Relaxed structures from a DFT study of CH3CHOH adsorbed on Ir(111)

They can include metastable forms and reference structures, such as a clean host or a free molecule. Learned potentials proposed many of the starting structures, and made any amorphous part.

A slab (C2H5Ir96O), relaxed in rev-vdW-DF2 with the first 64 atoms held:
104
Lattice="10.9144 0 0 -5.4572 9.4522 0 0 0 27.5" pbc="T T F"
Ir 1.364 0.788 6
Ir 4.093 0.788 6
Ir 6.822 0.788 6
Ir 9.55 0.788 6
Ir 0 3.151 6
Ir 2.729 3.151 6
Ir 5.457 3.151 6
Ir 8.186 3.151 6
Ir -1.364 5.514 6
Ir 1.364 5.514 6
Ir 4.093 5.514 6
Ir 6.822 5.514 6
Ir -2.729 7.877 6
Ir 0 7.877 6
Ir 2.729 7.877 6
Ir 5.457 7.877 6
Ir 0 0 8.228
Ir 2.729 0 8.228
Ir 5.457 0 8.228
Ir 8.186 0 8.228
Ir -1.364 2.363 8.228
Ir 1.364 2.363 8.228
Ir 4.093 2.363 8.228
Ir 6.822 2.363 8.228
Ir -2.729 4.726 8.228
Ir 0 4.726 8.228
Ir 2.729 4.726 8.228
Ir 5.457 4.726 8.228
Ir -4.093 7.089 8.228
Ir -1.364 7.089 8.228
Ir 1.364 7.089 8.228
Ir 4.093 7.089 8.228
Ir 0 1.575 10.456
Ir 2.729 1.575 10.456
Ir 5.457 1.575 10.456
Ir 8.186 1.575 10.456
Ir -1.364 3.938 10.456
Ir 1.364 3.938 10.456
Ir 4.093 3.938 10.456
Ir 6.822 3.938 10.456
Ir -2.729 6.301 10.456
Ir 0 6.301 10.456
Ir 2.729 6.301 10.456
Ir 5.457 6.301 10.456
Ir -4.093 8.665 10.456
Ir -1.364 8.665 10.456
Ir 1.364 8.665 10.456
Ir 4.093 8.665 10.456
Ir 1.364 0.788 12.684
Ir 4.093 0.788 12.684
Ir 6.822 0.788 12.684
Ir 9.55 0.788 12.684
Ir 0 3.151 12.684
Ir 2.729 3.151 12.684
Ir 5.457 3.151 12.684
Ir 8.186 3.151 12.684
Ir -1.364 5.514 12.684
Ir 1.364 5.514 12.684
Ir 4.093 5.514 12.684
Ir 6.822 5.514 12.684
Ir -2.729 7.877 12.684
Ir 0 7.877 12.684
Ir 2.729 7.877 12.684
Ir 5.457 7.877 12.684
Ir 2.733 0.001 14.896
Ir 4.118 2.349 14.943
Ir -1.36 2.359 14.889
Ir 1.374 2.366 14.898
Ir 6.821 2.352 14.915
Ir -2.723 4.723 14.895
Ir 0.01 4.731 14.898
Ir 2.735 4.729 14.906
Ir 5.462 4.722 14.901
Ir -4.092 7.088 14.899
Ir -1.355 7.086 14.894
Ir 1.37 7.1 14.909
Ir 4.092 7.091 14.9
Ir 0.009 9.441 14.909
Ir 2.715 9.443 14.914
Ir 5.455 9.451 14.901
Ir 0.015 1.576 17.08
Ir 2.722 1.57 17.083
Ir 5.458 1.574 17.131
Ir 8.237 1.593 17.061
Ir -1.346 3.941 17.083
Ir 1.375 3.939 17.082
Ir 6.84 3.949 17.081
Ir 4.097 3.954 17.086
Ir -2.72 6.292 17.08
Ir 0.008 6.3 17.076
Ir 2.739 6.305 17.086
Ir 5.467 6.297 17.084
Ir -1.396 8.64 17.062
Ir -4.089 8.661 17.081
Ir 4.115 8.659 17.082
Ir 1.373 8.68 17.225
C 1.011 9.174 19.238
O 5.853 1.082 19.268
H 6.566 1.725 19.475
H 0.191 8.527 19.58
H 8.448 0.357 19.881
H 2.594 8.114 20.223
C 2.18 9.132 20.195
H 1.853 9.404 21.215

A slab (C2H5Ir96O), relaxed in rev-vdW-DF2 with the first 64 atoms held:
104
Lattice="10.9144 0 0 -5.4572 9.4522 0 0 0 27.5" pbc="T T F"
Ir 1.364 0.788 6
Ir 4.093 0.788 6
Ir 6.822 0.788 6
Ir 9.55 0.788 6
Ir 0 3.151 6
Ir 2.729 3.151 6
Ir 5.457 3.151 6
Ir 8.186 3.151 6
Ir -1.364 5.514 6
Ir 1.364 5.514 6
Ir 4.093 5.514 6
Ir 6.822 5.514 6
Ir -2.729 7.877 6
Ir 0 7.877 6
Ir 2.729 7.877 6
Ir 5.457 7.877 6
Ir 0 0 8.228
Ir 2.729 0 8.228
Ir 5.457 0 8.228
Ir 8.186 0 8.228
Ir -1.364 2.363 8.228
Ir 1.364 2.363 8.228
Ir 4.093 2.363 8.228
Ir 6.822 2.363 8.228
Ir -2.729 4.726 8.228
Ir 0 4.726 8.228
Ir 2.729 4.726 8.228
Ir 5.457 4.726 8.228
Ir -4.093 7.089 8.228
Ir -1.364 7.089 8.228
Ir 1.364 7.089 8.228
Ir 4.093 7.089 8.228
Ir 0 1.575 10.456
Ir 2.729 1.575 10.456
Ir 5.457 1.575 10.456
Ir 8.186 1.575 10.456
Ir -1.364 3.938 10.456
Ir 1.364 3.938 10.456
Ir 4.093 3.938 10.456
Ir 6.822 3.938 10.456
Ir -2.729 6.301 10.456
Ir 0 6.301 10.456
Ir 2.729 6.301 10.456
Ir 5.457 6.301 10.456
Ir -4.093 8.665 10.456
Ir -1.364 8.665 10.456
Ir 1.364 8.665 10.456
Ir 4.093 8.665 10.456
Ir 1.364 0.788 12.684
Ir 4.093 0.788 12.684
Ir 6.822 0.788 12.684
Ir 9.55 0.788 12.684
Ir 0 3.151 12.684
Ir 2.729 3.151 12.684
Ir 5.457 3.151 12.684
Ir 8.186 3.151 12.684
Ir -1.364 5.514 12.684
Ir 1.364 5.514 12.684
Ir 4.093 5.514 12.684
Ir 6.822 5.514 12.684
Ir -2.729 7.877 12.684
Ir 0 7.877 12.684
Ir 2.729 7.877 12.684
Ir 5.457 7.877 12.684
Ir 1.367 2.358 14.899
Ir 4.099 2.356 14.894
Ir 6.822 2.35 14.898
Ir 9.554 2.353 14.898
Ir -2.722 4.723 14.888
Ir 0 4.728 14.902
Ir 2.731 4.726 14.899
Ir 5.463 4.723 14.895
Ir -4.082 7.095 14.914
Ir -1.363 7.105 14.914
Ir 1.361 7.088 14.9
Ir 4.099 7.087 14.901
Ir -5.431 9.438 14.944
Ir -2.715 9.45 14.907
Ir -0.008 9.44 14.91
Ir 2.729 9.445 14.907
Ir 0.001 1.584 17.084
Ir 2.733 1.612 17.064
Ir 5.468 1.571 17.073
Ir 8.192 1.566 17.082
Ir -1.357 3.925 17.08
Ir 1.37 3.938 17.081
Ir 4.107 3.937 17.079
Ir 6.829 3.922 17.083
Ir -2.716 6.246 17.058
Ir 0.015 6.287 17.084
Ir 2.737 6.295 17.085
Ir 5.458 6.28 17.082
Ir -4.09 8.664 17.131
Ir 1.367 8.652 17.086
Ir 4.082 8.653 17.086
Ir -1.374 8.657 17.226
C -1.967 8.625 19.243
O -3.467 8.543 19.265
H -3.718 7.614 19.463
H 3.413 1.29 19.721
H -1.601 7.683 19.678
C 3.869 0.359 20.097
H 4.96 0.49 20.09
H 3.532 0.204 21.137

A slab (C2H5Ir96O), relaxed in rev-vdW-DF2 with the first 64 atoms held:
104
Lattice="10.9144 0 0 -5.4572 9.4522 0 0 0 27.5" pbc="T T F"
Ir 1.364 0.788 6
Ir 4.093 0.788 6
Ir 6.822 0.788 6
Ir 9.55 0.788 6
Ir 0 3.151 6
Ir 2.729 3.151 6
Ir 5.457 3.151 6
Ir 8.186 3.151 6
Ir -1.364 5.514 6
Ir 1.364 5.514 6
Ir 4.093 5.514 6
Ir 6.822 5.514 6
Ir -2.729 7.877 6
Ir 0 7.877 6
Ir 2.729 7.877 6
Ir 5.457 7.877 6
Ir 0 0 8.228
Ir 2.729 0 8.228
Ir 5.457 0 8.228
Ir 8.186 0 8.228
Ir -1.364 2.363 8.228
Ir 1.364 2.363 8.228
Ir 4.093 2.363 8.228
Ir 6.822 2.363 8.228
Ir -2.729 4.726 8.228
Ir 0 4.726 8.228
Ir 2.729 4.726 8.228
Ir 5.457 4.726 8.228
Ir -4.093 7.089 8.228
Ir -1.364 7.089 8.228
Ir 1.364 7.089 8.228
Ir 4.093 7.089 8.228
Ir 0 1.575 10.456
Ir 2.729 1.575 10.456
Ir 5.457 1.575 10.456
Ir 8.186 1.575 10.456
Ir -1.364 3.938 10.456
Ir 1.364 3.938 10.456
Ir 4.093 3.938 10.456
Ir 6.822 3.938 10.456
Ir -2.729 6.301 10.456
Ir 0 6.301 10.456
Ir 2.729 6.301 10.456
Ir 5.457 6.301 10.456
Ir -4.093 8.665 10.456
Ir -1.364 8.665 10.456
Ir 1.364 8.665 10.456
Ir 4.093 8.665 10.456
Ir 1.364 0.788 12.684
Ir 4.093 0.788 12.684
Ir 6.822 0.788 12.684
Ir 9.55 0.788 12.684
Ir 0 3.151 12.684
Ir 2.729 3.151 12.684
Ir 5.457 3.151 12.684
Ir 8.186 3.151 12.684
Ir -1.364 5.514 12.684
Ir 1.364 5.514 12.684
Ir 4.093 5.514 12.684
Ir 6.822 5.514 12.684
Ir -2.729 7.877 12.684
Ir 0 7.877 12.684
Ir 2.729 7.877 12.684
Ir 5.457 7.877 12.684
Ir 0.008 0.012 14.914
Ir 5.465 -0.001 14.898
Ir 8.198 0.002 14.9
Ir -1.342 2.354 14.913
Ir 1.366 2.35 14.909
Ir 4.096 2.364 14.898
Ir 6.83 2.363 14.903
Ir -2.723 4.721 14.899
Ir 0.015 4.713 14.915
Ir 2.718 4.712 14.937
Ir 5.456 4.729 14.894
Ir -4.094 7.093 14.899
Ir -1.36 7.086 14.899
Ir 1.37 7.086 14.9
Ir 4.098 7.092 14.901
Ir -2.729 9.447 14.888
Ir 2.785 1.542 17.061
Ir 5.476 1.572 17.084
Ir 8.187 1.566 17.08
Ir 1.371 3.936 17.123
Ir 4.118 3.932 17.085
Ir 6.826 3.938 17.08
Ir -1.39 3.957 17.066
Ir -2.723 6.305 17.081
Ir 0.007 6.313 17.08
Ir 2.748 6.315 17.088
Ir 5.468 6.3 17.081
Ir -4.076 8.659 17.078
Ir -1.351 8.656 17.081
Ir 1.38 8.658 17.082
Ir 4.103 8.667 17.086
Ir 0.013 1.594 17.227
C 0.335 2.097 19.244
O 1.155 3.354 19.269
H 2.086 3.104 19.456
H 0.967 1.307 19.678
H -1.452 3.231 19.722
H 9.368 1.49 20.086
C -0.882 2.365 20.097
H -0.58 2.575 21.138

A slab (C2H5Ir96O), relaxed in rev-vdW-DF2 with the first 64 atoms held:
104
Lattice="10.9144 0 0 -5.4572 9.4522 0 0 0 27.5" pbc="T T F"
Ir 1.364 0.788 6
Ir 4.093 0.788 6
Ir 6.822 0.788 6
Ir 9.55 0.788 6
Ir 0 3.151 6
Ir 2.729 3.151 6
Ir 5.457 3.151 6
Ir 8.186 3.151 6
Ir -1.364 5.514 6
Ir 1.364 5.514 6
Ir 4.093 5.514 6
Ir 6.822 5.514 6
Ir -2.729 7.877 6
Ir 0 7.877 6
Ir 2.729 7.877 6
Ir 5.457 7.877 6
Ir 0 0 8.228
Ir 2.729 0 8.228
Ir 5.457 0 8.228
Ir 8.186 0 8.228
Ir -1.364 2.363 8.228
Ir 1.364 2.363 8.228
Ir 4.093 2.363 8.228
Ir 6.822 2.363 8.228
Ir -2.729 4.726 8.228
Ir 0 4.726 8.228
Ir 2.729 4.726 8.228
Ir 5.457 4.726 8.228
Ir -4.093 7.089 8.228
Ir -1.364 7.089 8.228
Ir 1.364 7.089 8.228
Ir 4.093 7.089 8.228
Ir 0 1.575 10.456
Ir 2.729 1.575 10.456
Ir 5.457 1.575 10.456
Ir 8.186 1.575 10.456
Ir -1.364 3.938 10.456
Ir 1.364 3.938 10.456
Ir 4.093 3.938 10.456
Ir 6.822 3.938 10.456
Ir -2.729 6.301 10.456
Ir 0 6.301 10.456
Ir 2.729 6.301 10.456
Ir 5.457 6.301 10.456
Ir -4.093 8.665 10.456
Ir -1.364 8.665 10.456
Ir 1.364 8.665 10.456
Ir 4.093 8.665 10.456
Ir 1.364 0.788 12.684
Ir 4.093 0.788 12.684
Ir 6.822 0.788 12.684
Ir 9.55 0.788 12.684
Ir 0 3.151 12.684
Ir 2.729 3.151 12.684
Ir 5.457 3.151 12.684
Ir 8.186 3.151 12.684
Ir -1.364 5.514 12.684
Ir 1.364 5.514 12.684
Ir 4.093 5.514 12.684
Ir 6.822 5.514 12.684
Ir -2.729 7.877 12.684
Ir 0 7.877 12.684
Ir 2.729 7.877 12.684
Ir 5.457 7.877 12.684
Ir 0.003 0.018 14.915
Ir 2.726 0 14.899
Ir 8.195 0.01 14.917
Ir -1.352 2.363 14.908
Ir 1.356 2.353 14.91
Ir 4.092 2.357 14.906
Ir 6.843 2.352 14.938
Ir 0.009 4.719 14.89
Ir 2.73 4.714 14.898
Ir 5.459 4.717 14.895
Ir 8.187 4.722 14.897
Ir -4.093 7.091 14.902
Ir -1.363 7.088 14.899
Ir 1.369 7.087 14.897
Ir 4.099 7.091 14.895
Ir 0.005 9.451 14.901
Ir 2.732 1.565 17.085
Ir 5.447 1.563 17.086
Ir 8.195 1.565 17.129
Ir 1.369 3.934 17.077
Ir 4.1 3.929 17.082
Ir 6.826 3.945 17.086
Ir -1.355 3.981 17.061
Ir -2.723 6.299 17.082
Ir 0.014 6.298 17.08
Ir 2.735 6.284 17.083
Ir 5.467 6.287 17.078
Ir -4.073 8.648 17.08
Ir 1.364 8.644 17.078
Ir 4.101 8.614 17.064
Ir -1.355 8.658 17.084
Ir -0.008 1.561 17.229
C -0.606 1.58 19.244
O 8.809 1.661 19.27
H 8.559 2.591 19.46
H -0.238 2.52 19.682
H 4.757 8.916 19.717
H 0.858 0.247 20.082
C 10.682 0.388 20.094
H 10.351 0.542 21.136
